Relaxed surfaces of SrHgSn (F-43m)

Miller indices refer to the conventional cell with roughly a = 7.2 Å. A slab's termination, or an adsorbate's site, needn't be the most stable one. Unless it was free, the lattice is the bulk crystal's, which may come from another functional.

A (100) slab (8 Hg, 8 Sn and 8 Sr atoms), relaxed in r2SCAN+rVV10:
24
Lattice="7.1503 0 0 0 7.1503 0 0 0 29.7007" pbc="T T F"
Hg 1.788 5.363 8.743
Sr 3.901 0.326 9.388
Sr 6.824 3.249 9.388
Sn 7.121 0.029 9.528
Sn 3.604 3.546 9.528
Hg 1.788 1.788 11.268
Hg 5.363 5.363 11.268
Sn 3.596 0.021 13.043
Sn 7.129 3.554 13.043
Sr 3.545 3.606 13.077
Sr 0.031 7.12 13.077
Hg 5.363 1.788 14.799
Hg 1.788 5.363 14.902
Sr 3.606 0.031 16.624
Sr 7.12 3.545 16.624
Sn 3.554 3.596 16.658
Sn 0.021 7.129 16.658
Hg 1.788 1.788 18.433
Hg 5.363 5.363 18.433
Sn 0.029 3.604 20.173
Sn 3.546 7.121 20.173
Sr 3.249 3.901 20.313
Sr 0.326 6.824 20.313
Hg 5.363 1.788 20.958

A (100) slab (8 Hg, 8 Sn and 8 Sr atoms), relaxed in r2SCAN+rVV10 with the first 12 atoms held:
24
Lattice="7.1503 0 0 0 7.1503 0 0 0 27.9131" pbc="T T F"
Hg 1.788 1.788 11.275
Hg 5.363 5.363 11.275
Sr 0 0 13.063
Sn 3.575 0 13.063
Sn 0 3.575 13.063
Sr 3.575 3.575 13.063
Hg 5.363 1.788 14.85
Hg 1.788 5.363 14.85
Sn 0 0 16.638
Sr 3.575 0 16.638
Sr 0 3.575 16.638
Sn 3.575 3.575 16.638
Hg 1.788 5.363 6.601
Hg 5.363 1.788 8.662
Sr 0.317 3.892 9.364
Sr 3.258 6.834 9.364
Sn 3.55 3.6 9.542
Sn 0.025 7.125 9.542
Hg 1.788 1.788 18.475
Hg 5.363 5.363 18.475
Sn 0.008 3.584 20.138
Sn 3.567 7.142 20.138
Sr 7.146 0.004 20.407
Sr 3.58 3.571 20.407

A (110) slab (6 Hg, 6 Sn and 6 Sr atoms), relaxed in r2SCAN+rVV10:
18
Lattice="5.056 0 0 0 7.1503 0 0 0 28.0401" pbc="T T F"
Hg 2.528 0.71 7.055
Sn 0 6.712 7.358
Sr 0 3.205 7.897
Hg 0 5.605 10.107
Sr 2.528 0.357 10.219
Sn 2.528 3.848 10.204
Sn 0 0.323 12.716
Sr 0 3.94 12.743
Hg 2.528 2.131 12.765
Sr 2.528 0.364 15.297
Sn 2.528 3.898 15.324
Hg 0 5.706 15.275
Sn 0 0.273 17.836
Sr 0 3.932 17.821
Hg 2.528 2.03 17.933
Sr 2.528 6.78 20.143
Sn 2.528 3.137 20.682
Hg 0 4.285 20.985

A (210) slab (20 Hg, 20 Sn and 20 Sr atoms), relaxed in r2SCAN+rVV10 with the first 26 atoms held:
60
Lattice="8.7573 0 0 -2.9191 13.0547 0 0 0 31.3886" pbc="T T F"
Hg 0 1.958 12.497
Hg 2.919 8.486 12.497
Sn 5.838 1.305 13.296
Sr 7.298 4.569 13.296
Sn 0 7.833 13.296
Sr 1.46 11.096 13.296
Hg 4.379 3.916 14.095
Hg -1.46 10.444 14.095
Sr 0 0 14.895
Sn 1.46 3.264 14.895
Sr 2.919 6.527 14.895
Sn 4.379 9.791 14.895
Hg 0 5.875 15.694
Hg 2.919 12.402 15.694
Sr 4.379 1.958 16.494
Sn 5.838 5.222 16.494
Sr -1.46 8.486 16.494
Sn 0 11.749 16.494
Hg 1.46 1.305 17.293
Hg 4.379 7.833 17.293
Sn 7.298 0.653 18.093
Sr 0 3.916 18.093
Sn 1.46 7.18 18.093
Sr 2.919 10.444 18.093
Hg 5.838 3.264 18.892
Hg 0 9.791 18.892
Sn 3.868 1.56 8.317
Sn -1.477 8.212 8.333
Sr 5.21 5.64 8.396
Hg 2.305 4.097 8.65
Hg 4.856 9.464 8.675
Sr -0.133 11.33 8.749
Hg 6.245 2.695 8.978
Sr 1.371 7.118 9.959
Sn -0.265 3.891 10.132
Sr 7.513 0.047 10.176
Sn 2.663 10.318 10.173
Hg 7.127 6.539 10.841
Hg 4.375 0.167 10.921
Sr 2.879 2.847 11.559
Sr 5.871 9.304 11.646
Sn 4.333 5.957 11.738
Sn -1.353 12.459 11.787
Sn 2.91 2.678 19.598
Sn 5.915 9.158 19.692
Sr -1.38 12.503 19.726
Sr 4.627 6.039 19.799
Hg 1.672 5.248 20.449
Hg 4.494 11.683 20.535
Sr 5.344 0.964 21.041
Sn 7.445 4.292 21.303
Sn 1.529 10.77 21.291
Sr -0.082 7.722 21.427
Hg 7.923 1.884 22.621
Sr 4.169 9.284 22.682
Hg -0.347 12.377 22.682
Sr 2.06 3.054 22.839
Hg 5.163 5.07 22.773
Sn 2.696 6.264 23.056
Sn 5.63 12.371 23.254

A (331) slab (10 Hg, 10 Sn and 10 Sr atoms), relaxed in r2SCAN+rVV10 with the first 12 atoms held:
30
Lattice="5.056 0 0 2.528 11.0194 0 0 0 30.9838" pbc="T T F"
Sr 5.056 4.64 12.621
Hg 2.528 2.9 13.031
Sn 5.056 1.16 13.441
Sr 2.528 8.7 14.262
Hg 5.056 6.96 14.672
Sn 2.528 5.22 15.082
Sr 2.528 1.74 15.902
Hg 0 0 16.312
Sn 5.056 9.279 16.722
Sr 5.056 5.8 17.542
Hg 2.528 4.06 17.952
Sn 5.056 2.32 18.363
Hg 2.528 0.501 7.762
Sr 5.056 2.839 8.287
Sn 2.528 10.485 8.336
Sr 2.528 7.373 9.25
Hg 5.056 5.662 9.574
Sn 2.528 3.985 10.23
Sr 2.528 0.6 10.958
Hg 2.528 9.784 11.348
Sn 5.056 8.078 11.728
Sr 2.528 10.012 19.31
Hg 5.056 8.153 19.616
Sn 2.528 6.4 19.983
Sr 2.528 2.24 20.634
Sn 5.056 10.119 21.914
Hg 5.056 0.592 22.161
Hg 2.528 4.801 22.481
Sr 5.056 6.887 22.524
Sn 5.056 3.468 22.831
